Relaxed point defects in Gd4Au2O9 (Pbcn)

Each is one defect in a periodic cell, named by the atoms that it adds and removes. Nearby atoms may have rearranged, and its site needn't be the most stable one. Unless it was free, the lattice is the bulk crystal's, which may come from another functional.

One O vacancy (Au16Gd32O71), relaxed in r2SCAN:
119
Lattice="0 -11.931 0 -11.7706 5.9655 0 11.7706 -11.931 -11.7748" pbc="T T T"
Au 9.09 -18.38 -11.657
Au 9.112 -12.412 -11.651
Au 8.625 -21.343 -11.628
Au 8.612 -15.408 -11.629
O 4.593 -11.553 -11.306
O 4.546 -17.509 -11.13
O 1.362 -14.525 -11.145
O 1.377 -8.582 -11.136
O -0.877 -12.608 -10.775
Gd 6.02 -19.305 -10.69
Gd -0.102 -16.339 -10.704
O 6.804 -15.581 -10.73
Gd 6.022 -13.361 -10.745
Gd -0.005 -10.43 -10.682
O 6.827 -9.582 -10.71
O -0.87 -6.632 -10.725
O 1.932 -17.516 -10.012
O 3.979 -14.511 -10.026
O 3.986 -8.593 -10.032
O 9.47 -21.644 -9.874
O 8.222 -18.641 -9.895
O 9.485 -15.698 -9.88
O 8.215 -12.674 -9.906
O 1.8 -11.548 -9.792
Gd 3.897 -10.813 -9.114
Gd 4.013 -16.686 -8.989
Gd 1.846 -13.677 -9.001
Gd 1.888 -7.755 -8.993
O 5.849 -12.058 -8.883
O 5.885 -18.012 -8.826
O -0.003 -15.032 -8.825
O 0.023 -9.059 -8.831
Gd 7.766 -16.71 -8.656
Gd -1.873 -13.731 -8.658
Gd 7.73 -10.752 -8.671
Gd -1.862 -7.775 -8.679
O 2.358 -9.662 -7.752
O 3.567 -6.696 -7.758
O 2.319 -15.657 -7.75
O 3.571 -12.7 -7.745
O -3.978 -8.577 -7.654
O -1.928 -11.564 -7.599
O -1.916 -5.604 -7.643
O -3.974 -2.613 -7.636
Gd 5.746 -13.358 -6.975
Gd 0.156 -10.39 -6.981
Gd 5.753 -7.405 -6.955
Gd 0.118 -4.415 -6.96
O 4.974 -15.583 -6.897
O 0.878 -12.614 -6.872
O 5.009 -9.615 -6.903
O 0.905 -6.623 -6.909
O -4.56 -11.547 -6.508
O -1.345 -8.578 -6.534
O -4.538 -5.599 -6.536
O -1.373 -2.608 -6.517
Au 3.175 -15.402 -5.992
Au 2.689 -12.424 -5.997
Au 3.216 -9.426 -6.005
Au 2.703 -6.444 -5.996
Au -3.203 -8.473 -5.771
Au -2.684 -5.488 -5.763
Au -2.719 -11.444 -5.728
Au -3.221 -2.497 -5.744
O 1.35 -9.334 -5.253
O 1.307 -3.354 -5.259
O 4.547 -12.323 -5.243
O 4.555 -6.371 -5.235
Gd -0.164 -13.449 -4.832
O -0.917 -11.244 -4.821
Gd -5.8 -10.492 -4.798
O -4.997 -8.287 -4.846
Gd -0.13 -7.524 -4.832
O -0.89 -5.301 -4.839
Gd -5.75 -4.537 -4.833
O -5.014 -2.3 -4.81
O 3.937 -15.321 -4.082
O 1.913 -12.322 -4.116
O 3.981 -9.332 -4.111
O 1.971 -6.33 -4.093
O -3.628 -11.191 -3.972
O -2.32 -8.206 -4.023
O -3.56 -5.204 -4.012
O -2.352 -2.221 -3.99
Gd 1.847 -10.17 -3.112
Gd -7.746 -7.152 -3.104
Gd 1.787 -4.118 -3.147
Gd -7.773 -1.285 -3.131
O -0.001 -8.822 -2.951
O -0.018 -2.825 -2.959
O -5.878 -5.832 -2.946
Gd -1.87 -10.133 -2.776
Gd -4.004 -7.136 -2.788
Gd -1.87 -4.165 -2.759
Gd -4.051 -1.193 -2.77
O -6.07 0.201 -2.834
O -8.204 -5.23 -1.879
O -9.443 -2.291 -1.893
O -9.448 3.711 -1.884
O -1.923 -6.343 -1.768
O -1.906 -0.383 -1.766
O -3.907 -9.287 -1.742
O -3.943 -3.344 -1.737
O 0.953 -5.316 -1.285
O -6.762 -8.278 -1.058
Gd 0.158 -7.496 -1.09
Gd -5.999 -4.539 -1.064
O -6.765 -2.339 -1.075
O 0.902 -11.276 -1.043
Gd 0.13 -1.557 -1.048
Gd -5.879 1.508 -0.997
O -4.496 -0.36 -0.655
O -1.307 -9.336 -0.635
O -4.54 -6.348 -0.637
O -1.306 -3.386 -0.624
Au -8.947 0.471 -0.507
Au -9.074 -5.491 -0.125
Au -8.561 -2.498 -0.133
Au -8.556 3.43 -0.139
